Tetragonal LaAu2GaSi from first principles

The starting structure is a guess, made by putting other elements into a known structure and scaling its cell.

Method
We optimised the atoms and lattice with plane-wave r2SCAN in our DFT code, keeping the symmetry. For comparison we relaxed it with PBEsol (our DFT code) and the machine-learned potential PET-MAD-S 1.6.

Computing times, on virtual CPUs of a shared AMD EPYC server
Method | k-points | One run
r2SCAN (our DFT code) | 8×8×3 | 69 s on 1 CPU
r2SCAN (VASP) | 8×8×3 | not given
PBEsol (our DFT code) | 8×8×3 | 40 s on 1 CPU
r2SCAN+D3(BJ) (our DFT code) | 8×8×3 | 34 s on 1 CPU
TM (VASP) | 8×8×3 | not given
HISS (our DFT code) | 8×8×3 | 68 s on 8 CPUs
HSE06 (our DFT code) | 8×8×3 | 85 s on 8 CPUs
PET-MAD-S 1.6 | n/a | under 1 s on 1 CPU
One run is the wall time to compute the 10-atom cell from scratch, at fixed geometry with those k-points, plus any analysis of its bands, orbitals and charges, which differs between methods.

The density of states is a broadened average over interpolated bands, and can be 20% or more from the value at the Fermi level itself.

Structure
The crystal is tetragonal (P4/nmm). Its primitive cell in POSCAR format:
LaAu2GaSi
1.0
4.3713 0 0
0 4.3713 0
0 0 10.5599
Si Ga La Au
2 2 2 4
Direct
0.5 0 0.8686
0 0.5 0.1314
0 0 0.5
0.5 0.5 0.5
0.5 0 0.2433
0 0.5 0.7567
0 0 0
0.5 0.5 0
0.5 0 0.6371
0 0.5 0.3629

Properties
Property | Method and value
Formation energy (eV/atom) | r2SCAN gives −0.756, PBEsol gives −0.753, PET-MAD-S 1.6 gives −0.753
Volume per atom (Å³) | r2SCAN gives 20.18, PBEsol gives 19.67, PET-MAD-S 1.6 gives 19.99
Bulk modulus (GPa) | PBEsol gives 113, PET-MAD-S 1.6 gives 102
Density of states at E_F (states/eV per atom) | r2SCAN gives 0.35, PBEsol gives 0.35
Shear modulus (GPa) | PBEsol gives 46, PET-MAD-S 1.6 gives 43
Debye temperature from elasticity (K) | PBEsol gives 258, PET-MAD-S 1.6 gives 250
Highest phonon at Γ (cm⁻¹) | PBEsol gives 351, PET-MAD-S 1.6 gives 387

It has no band gap in r2SCAN. It has none in HISS or HSE06 either.

Stability
At 0 K, PBEsol finds no imaginary vibration at the zone centre.